Relaxed structures: Sr4TiCoO8

In Sr4TiCoO8, one O atom in 16 (next to 1 Co) was replaced by N, S or As. All runs used one cell of 28 atoms, in which the atoms and the lattice relaxed.

Sr4TiCoO8 (Cmmm), spin-polarized, relaxed in HSE06:
{"group": "Cmmm", "cell": {"a": 5.387, "b": 12.475, "c": 5.381}, "sites": [["Co", "2a", 0, 0, 0], ["O", "4i", 0, 0.1525, 0], ["O", "4j", 0, 0.3424, 0.5], ["O", "8o", 0.2458, 0, 0.2448], ["Sr", "4i", 0, 0.3558, 0], ["Sr", "4j", 0, 0.1433, 0.5], ["Ti", "2c", 0, 0.5, 0.5]]}

N substituting for O (next to 1 Co) in Sr4TiCoO8 (Cmmm), 1 in 16, spin-polarized, relaxed in HSE06:
28
Lattice="-2.7062 -6.242 0 -5.4143 0.0008 -5.4134 5.4143 -0.0008 -5.4134" pbc="T T T"
O -1.325 -0.013 -9.504
Sr -2.706 -4.464 -8.211
Ti 0.002 -6.238 -8.114
O -0.001 -4.267 -8.127
O -2.707 -1.974 -8.11
Sr 0 -1.786 -8.07
O -4.054 -6.211 -6.755
O -1.357 -6.222 -6.758
O -4.088 -0.005 -6.731
Co -2.704 -6.191 -5.413
N -2.708 -4.458 -5.413
Sr -5.514 -4.437 -5.413
Sr 0.096 -4.446 -5.413
O 2.709 -4.335 -5.413
O -0.005 -1.976 -5.413
O -5.411 -1.909 -5.413
Sr 2.657 -1.766 -5.413
Sr -2.655 -1.708 -5.413
Co -5.414 -0.045 -5.413
O -4.054 -6.211 -4.072
O -1.357 -6.222 -4.068
O -4.088 -0.005 -4.096
Sr 0 -1.786 -2.757
Ti 0.002 -6.238 -2.713
O -0.001 -4.267 -2.7
O -2.707 -1.974 -2.717
Sr -2.706 -4.464 -2.615
O -1.325 -0.013 -1.322

N substituting for O (next to 1 Co) in Sr4TiCoO8 (Cmmm), 1 in 16, spin-polarized, relaxed in PBEsol:
28
Lattice="-2.6852 -6.2346 0 -5.3708 0.0002 -5.3693 5.3708 -0.0002 -5.3693" pbc="T T T"
O -1.317 -0.011 -9.426
Ti 0 -6.231 -8.05
Sr -2.685 -4.449 -8.125
O 0 -4.252 -8.056
O -2.685 -1.987 -8.049
Sr 0 -1.792 -8.027
O -4.012 -6.224 -6.69
O -1.359 -6.23 -6.692
O -4.052 -0.007 -6.68
Co -2.685 -6.128 -5.369
Sr -5.446 -4.419 -5.369
N -2.685 -4.407 -5.369
Sr 0.073 -4.428 -5.369
O 2.686 -4.298 -5.369
O -0.002 -1.964 -5.369
O -5.37 -1.943 -5.369
Sr 2.656 -1.785 -5.369
Sr -2.655 -1.749 -5.369
Co -5.371 -0.032 -5.369
O -4.052 -0.007 -4.059
O -4.012 -6.224 -4.049
O -1.359 -6.23 -4.047
Ti 0 -6.231 -2.688
O 0 -4.252 -2.682
O -2.685 -1.987 -2.689
Sr 0 -1.792 -2.712
Sr -2.685 -4.449 -2.614
O -1.317 -0.011 -1.313

N substituting for O (next to 1 Co) in Sr4TiCoO8 (Cmmm), 1 in 16, spin-polarized, relaxed in r2SCAN:
28
Lattice="-2.7079 -6.2639 0 -5.4156 -0.0001 -5.4117 5.4156 0.0001 -5.4117" pbc="T T T"
O -1.328 -0.012 -9.498
Sr -2.708 -4.477 -8.19
Ti 0 -6.26 -8.113
O -0.001 -4.278 -8.125
O -2.708 -1.988 -8.113
Sr 0 -1.794 -8.075
O -1.366 -6.253 -6.749
O -4.05 -6.248 -6.747
O -4.086 -0.008 -6.733
Co -2.707 -6.159 -5.412
Sr -5.493 -4.451 -5.412
Sr 0.074 -4.457 -5.412
N -2.709 -4.445 -5.412
O 2.709 -4.342 -5.412
O -0.002 -1.975 -5.412
O -5.414 -1.926 -5.412
Sr 2.663 -1.785 -5.412
Sr -2.661 -1.741 -5.412
Co -5.415 -0.041 -5.412
O -1.366 -6.253 -4.074
O -4.05 -6.248 -4.077
O -4.086 -0.008 -4.091
Ti 0 -6.26 -2.711
O -0.001 -4.278 -2.699
O -2.708 -1.988 -2.71
Sr 0 -1.794 -2.749
Sr -2.708 -4.477 -2.633
O -1.328 -0.012 -1.325

S substituting for O (next to 1 Co) in Sr4TiCoO8 (Cmmm), 1 in 16, spin-polarized, relaxed in HSE06:
28
Lattice="-2.7107 -6.3977 0 -5.42 -0.0006 -5.4327 5.42 0.0006 -5.4327" pbc="T T T"
O 1.318 -0.003 -9.533
Sr -2.712 -4.57 -8.268
O -0.002 -4.434 -8.159
O -2.708 -1.972 -8.206
Sr 0 -1.852 -8.143
Ti 2.711 -0.012 -8.117
O 1.38 -6.383 -6.754
O -1.32 -0.061 -6.776
O 1.337 -0.038 -6.762
Sr -5.552 -4.562 -5.433
Sr 0.116 -4.558 -5.433
O 2.717 -4.444 -5.433
S -2.723 -4.284 -5.433
O 0.06 -2.006 -5.433
O -5.464 -1.894 -5.433
Sr 2.71 -1.804 -5.433
Sr -2.721 -1.621 -5.433
Co 0.011 -0.124 -5.433
O 1.38 -6.383 -4.111
O -1.32 -0.061 -4.089
O 1.337 -0.038 -4.103
O -0.002 -4.434 -2.706
O -2.708 -1.972 -2.659
Sr 0 -1.852 -2.723
Ti 2.711 -0.012 -2.748
Sr -2.712 -4.57 -2.597
O 1.318 -0.003 -1.332
Co -0.01 -0.026 0

S substituting for O (next to 1 Co) in Sr4TiCoO8 (Cmmm), 1 in 16, spin-polarized, relaxed in PBEsol:
28
Lattice="-2.6937 -6.366 0 -5.3888 0.0006 -5.3993 5.3888 -0.0006 -5.3993" pbc="T T T"
O 1.313 0 -9.471
Sr -2.695 -4.539 -8.219
O -2.694 -1.992 -8.152
O 0 -4.385 -8.106
Sr 0.001 -1.848 -8.096
Ti 2.696 -0.007 -8.075
O 1.375 -6.357 -6.713
O -1.312 -0.056 -6.738
O 1.327 -0.042 -6.72
Sr -5.526 -4.51 -5.399
Sr 0.123 -4.524 -5.399
O 2.7 -4.39 -5.399
S -2.704 -4.269 -5.399
O 0.05 -2.027 -5.399
O -5.427 -1.93 -5.399
Sr 2.693 -1.808 -5.399
Sr -2.704 -1.621 -5.399
Co 0.013 -0.107 -5.399
Co 5.378 -0.022 -5.399
O 1.375 -6.357 -4.086
O -1.312 -0.056 -4.06
O 1.327 -0.042 -4.079
O 0 -4.385 -2.693
Sr 0.001 -1.848 -2.703
Ti 2.696 -0.007 -2.724
Sr -2.695 -4.539 -2.579
O -2.694 -1.992 -2.647
O 1.313 0 -1.327

S substituting for O (next to 1 Co) in Sr4TiCoO8 (Cmmm), 1 in 16, spin-polarized, relaxed in r2SCAN:
28
Lattice="-2.719 -6.4072 0 -5.4369 -0.0005 -5.4407 5.4369 0.0005 -5.4407" pbc="T T T"
O 1.323 -0.001 -9.541
Sr -2.72 -4.579 -8.276
O -0.002 -4.426 -8.167
O -2.717 -1.991 -8.222
Sr 0.001 -1.852 -8.159
Ti 2.72 -0.01 -8.132
O 1.386 -6.396 -6.765
O -1.324 -0.059 -6.795
O 1.34 -0.042 -6.774
Sr -5.572 -4.555 -5.441
Sr 0.118 -4.563 -5.441
O 2.724 -4.439 -5.441
S -2.732 -4.287 -5.441
O 0.048 -2.016 -5.441
O -5.475 -1.917 -5.441
Sr 2.716 -1.814 -5.441
Sr -2.725 -1.62 -5.441
Co 0.013 -0.122 -5.441
O 1.386 -6.396 -4.116
O -1.324 -0.059 -4.086
O 1.34 -0.042 -4.108
O -0.002 -4.426 -2.715
O -2.717 -1.991 -2.66
Sr 0.001 -1.852 -2.722
Ti 2.72 -0.01 -2.749
Sr -2.72 -4.579 -2.605
O 1.323 -0.001 -1.341
Co -0.01 -0.026 0

As substituting for O (next to 1 Co) in Sr4TiCoO8 (Cmmm), 1 in 16, spin-polarized, relaxed in HSE06:
28
Lattice="-2.6987 -6.3583 -0.0711 -5.5467 0.0024 -5.5438 5.5885 -0.1409 -5.5864" pbc="T T T"
Sr -2.734 -4.695 -8.601
O -0.019 -4.532 -8.322
O -2.734 -2.113 -8.294
Sr -0.119 -1.984 -8.321
Ti 2.724 -0.156 -8.238
O 1.463 -0.447 -6.998
O -1.259 -0.103 -7.021
O -4.13 -0.037 -6.95
Co 0.155 -0.291 -5.683
Sr 0.283 -4.652 -5.597
Sr -5.91 -4.497 -5.586
O 2.817 -4.287 -5.621
O -0.074 -2.206 -5.508
O -5.666 -2.062 -5.52
Sr 2.814 -1.873 -5.455
Sr -2.637 -1.556 -5.543
Co -5.568 -0.266 -5.549
As -2.973 -4.504 -5.431
O -3.824 -5.814 -4.527
O 1.455 -0.165 -4.223
O 4.168 -0.109 -4.179
O -4.111 -0.002 -4.16
O -2.457 -1.868 -3.024
Ti 0.077 -6.405 -2.884
O 0.069 -4.465 -2.851
Sr 0.086 -1.89 -2.865
Sr -2.684 -4.476 -2.47
O -4.075 -6.312 -1.523

As substituting for O (next to 1 Co) in Sr4TiCoO8 (Cmmm), 1 in 16, spin-polarized, relaxed in PBEsol (doubtful):
28
Lattice="-2.6358 -6.2883 -0.0882 -5.4619 0.0056 -5.4744 5.4514 -0.1527 -5.4645" pbc="T T T"
Sr -2.729 -4.646 -8.405
Sr -0.061 -1.963 -8.273
Ti 0.039 -6.412 -8.203
O 0.017 -4.454 -8.224
O -2.738 -2.139 -8.203
Ti -2.74 -0.107 -8.215
O 1.398 -0.353 -6.862
O -1.275 -0.198 -6.917
O -4.118 -0.034 -6.82
Co 0.096 -0.278 -5.579
Sr 0.195 -4.613 -5.478
Sr -5.757 -4.391 -5.545
O 2.737 -4.408 -5.5
O -5.526 -1.954 -5.475
Co 5.428 -0.191 -5.464
O -0.062 -2.198 -5.424
Sr 2.768 -1.89 -5.406
Sr -2.713 -1.577 -5.447
As -2.905 -4.431 -5.327
O -3.823 -5.803 -4.433
O -6.744 -6.273 -4.212
O 1.387 -0.202 -4.16
O 4.092 -0.14 -4.134
O -2.483 -1.891 -2.93
O 0.074 -4.417 -2.795
Sr 0.064 -1.88 -2.75
Sr -2.605 -4.437 -2.484
O -3.965 -6.267 -1.467

As substituting for O (next to 1 Co) in Sr4TiCoO8 (Cmmm), 1 in 16, spin-polarized, relaxed in r2SCAN:
28
Lattice="-2.694 -6.3822 -0.082 -5.5534 -0.0001 -5.5528 5.5663 -0.146 -5.5665" pbc="T T T"
Sr -2.754 -4.712 -8.599
Ti 0.019 -6.518 -8.318
O -0.022 -4.537 -8.325
O -2.753 -2.137 -8.289
Sr -0.103 -1.991 -8.321
O 1.438 -0.401 -6.984
O -4.148 -0.05 -6.952
O -1.279 -0.123 -7.018
Co 0.136 -0.271 -5.671
Sr 0.263 -4.674 -5.588
Sr -5.918 -4.528 -5.619
O 2.79 -4.285 -5.606
Co -5.569 -0.291 -5.561
O -0.077 -2.205 -5.516
O -5.66 -2.094 -5.533
Sr 2.793 -1.876 -5.474
Sr -2.654 -1.579 -5.544
As -2.993 -4.525 -5.419
O -3.857 -5.854 -4.506
O 1.435 -0.182 -4.216
O 4.156 -0.12 -4.171
O -4.122 -0.006 -4.168
O -2.482 -1.89 -3.01
Ti 0.077 -6.45 -2.886
O 0.058 -4.479 -2.85
Sr 0.075 -1.898 -2.86
Sr -2.675 -4.493 -2.476
O -4.064 -6.346 -1.534
